Relaxed structures: P-3m1 Ta2C(0001) on R-3m GaGeTe(0001)

7 cells of Ta2C(0001) on 4 of GaGeTe(0001), with [41-50] along [1-210]; the film is strained by −1.2% and −1.2% in the plane and +1.0% along its normal. The learned potential PET-MAD placed the film on the substrate, for up to three pairs of terminations. DFT then relaxed up to 6 Å on each side of the interface, with the rest of the substrate held and the rest of the film rigid, and the same atoms of each slab alone.

The interface (21 C, 16 Ga, 16 Ge, 42 Ta and 16 Te atoms), relaxed in r2SCAN+rVV10:
111
Lattice="8.1077 0 0 -4.0539 7.0215 0 0 0 50.4" pbc="T T F"
Te 0.008 0.002 7.601
Te 4.062 0.002 7.601
Te -2.019 3.513 7.601
Te 2.035 3.513 7.601
Ga 2.033 1.173 8.857
Ga 6.087 1.173 8.857
Ga 0.007 4.684 8.857
Ga 4.06 4.684 8.857
Ge 2.028 1.17 11.28
Ge 6.082 1.17 11.28
Ge 0.001 4.681 11.28
Ge 4.055 4.681 11.28
Ge 0 2.341 12.093
Ge 4.054 2.341 12.093
Ge -2.027 5.851 12.093
Ge 2.027 5.851 12.093
Ga 0 2.341 14.517
Ga 4.054 2.341 14.517
Ga -2.027 5.851 14.517
Ga 2.027 5.851 14.517
Te 0 0 15.777
Te 4.054 0 15.777
Te -2.027 3.511 15.777
Te 2.027 3.511 15.777
Te 0 2.341 19.343
Te 4.054 2.341 19.343
Te -2.027 5.851 19.343
Te 2.027 5.851 19.343
Ga 0 0 20.603
Ga 4.054 0 20.603
Ga -2.027 3.511 20.603
Ga 2.027 3.511 20.603
Ge 0 0 23.027
Ge 4.054 0 23.027
Ge -2.027 3.511 23.027
Ge 2.027 3.511 23.027
Ge 2.011 1.177 23.828
Ge 6.081 1.155 23.834
Ge -0.004 4.683 23.838
Ge 4.064 4.693 23.823
Ga 2.003 1.193 26.302
Ga 6.116 1.207 26.31
Ga -0.018 4.734 26.327
Ga 4.036 4.721 26.297
Te 4.05 2.361 27.553
Te -0.069 2.398 27.837
Te 2.057 5.804 27.843
Te -2.006 5.951 27.842
Ta 6.349 0.362 30.328
Ta 1.124 1.373 30.308
Ta 4.034 2.367 30.301
Ta -1.169 3.36 30.309
Ta 1.725 4.388 30.306
Ta 4.611 5.395 30.331
Ta -0.606 6.384 30.317
C 8.083 0.031 31.574
C 2.869 1.03 31.562
C 5.766 2.036 31.567
C 0.552 3.033 31.558
C 3.451 4.046 31.558
C -1.765 5.048 31.558
C 1.139 6.047 31.564
Ta 4.609 0.7 32.82
Ta -0.598 1.703 32.829
Ta 2.293 2.7 32.811
Ta 5.186 3.706 32.813
Ta -0.025 4.708 32.808
Ta 2.866 5.714 32.831
Ta -2.342 6.715 32.826
Ta 6.344 0.363 35.276
Ta 1.132 1.366 35.276
Ta 4.027 2.369 35.276
Ta -1.185 3.372 35.276
Ta 1.711 4.375 35.276
Ta 4.607 5.378 35.276
Ta -0.605 6.381 35.276
C 8.082 0.03 36.545
C 2.87 1.033 36.545
C 5.765 2.036 36.545
C 0.553 3.039 36.545
C 3.449 4.042 36.545
C -1.763 5.045 36.545
C 1.132 6.048 36.545
Ta 4.608 0.699 37.814
Ta -0.604 1.702 37.814
Ta 2.291 2.705 37.814
Ta 5.187 3.708 37.814
Ta -0.025 4.711 37.814
Ta 2.871 5.714 37.814
Ta -2.342 6.717 37.814
Ta 6.342 0.366 40.237
Ta 1.13 1.369 40.237
Ta 4.026 2.372 40.237
Ta -1.186 3.375 40.237
Ta 1.709 4.378 40.237
Ta 4.605 5.381 40.237
Ta -0.607 6.384 40.237
C 8.08 0.032 41.508
C 2.868 1.036 41.508
C 5.763 2.039 41.508
C 0.551 3.042 41.508
C 3.447 4.045 41.508
C -1.765 5.048 41.508
C 1.13 6.051 41.508
Ta 4.605 0.699 42.793
Ta -0.607 1.702 42.793
Ta 2.289 2.705 42.793
Ta 5.185 3.708 42.793
Ta -0.028 4.712 42.793
Ta 2.868 5.715 42.793
Ta -2.344 6.718 42.793

The strained slab of P-3m1 Ta2C(0001) alone (21 C and 42 Ta atoms), relaxed in r2SCAN+rVV10:
63
Lattice="8.1077 0 0 -4.0539 7.0215 0 0 0 25.6" pbc="T T F"
Ta 6.36 0.366 6.581
Ta 1.148 1.369 6.581
Ta 4.044 2.372 6.581
Ta -1.168 3.375 6.581
Ta 1.727 4.378 6.581
Ta 4.623 5.381 6.581
Ta -0.589 6.384 6.581
C -0.007 0.021 7.817
C 2.888 1.024 7.817
C 5.784 2.027 7.817
C 0.572 3.03 7.817
C 3.468 4.033 7.817
C -1.745 5.036 7.817
C 1.151 6.039 7.817
Ta 4.631 0.684 9.069
Ta -0.581 1.687 9.07
Ta 2.314 2.69 9.07
Ta 5.21 3.693 9.07
Ta -0.002 4.696 9.069
Ta 2.893 5.699 9.069
Ta -2.319 6.702 9.069
Ta 6.357 0.366 11.531
Ta 1.144 1.369 11.531
Ta 4.04 2.372 11.531
Ta -1.172 3.375 11.531
Ta 1.724 4.378 11.531
Ta 4.619 5.381 11.531
Ta -0.593 6.384 11.531
C -0.014 0.032 12.8
C 2.882 1.035 12.8
C 5.778 2.038 12.8
C 0.566 3.042 12.8
C 3.461 4.045 12.8
C -1.751 5.048 12.8
C 1.145 6.051 12.8
Ta 4.62 0.701 14.069
Ta -0.592 1.704 14.069
Ta 2.304 2.708 14.069
Ta 5.2 3.711 14.069
Ta -0.013 4.714 14.069
Ta 2.883 5.717 14.069
Ta -2.329 6.72 14.069
Ta 6.355 0.369 16.492
Ta 1.143 1.372 16.492
Ta 4.038 2.375 16.492
Ta -1.174 3.378 16.492
Ta 1.722 4.381 16.492
Ta 4.618 5.384 16.492
Ta -0.595 6.387 16.492
C -0.015 0.035 17.763
C 2.88 1.038 17.763
C 5.776 2.041 17.763
C 0.564 3.044 17.763
C 3.459 4.047 17.763
C -1.753 5.051 17.763
C 1.143 6.054 17.763
Ta 4.618 0.702 19.048
Ta -0.594 1.705 19.048
Ta 2.301 2.708 19.048
Ta 5.197 3.711 19.048
Ta -0.015 4.714 19.048
Ta 2.881 5.717 19.048
Ta -2.332 6.72 19.048
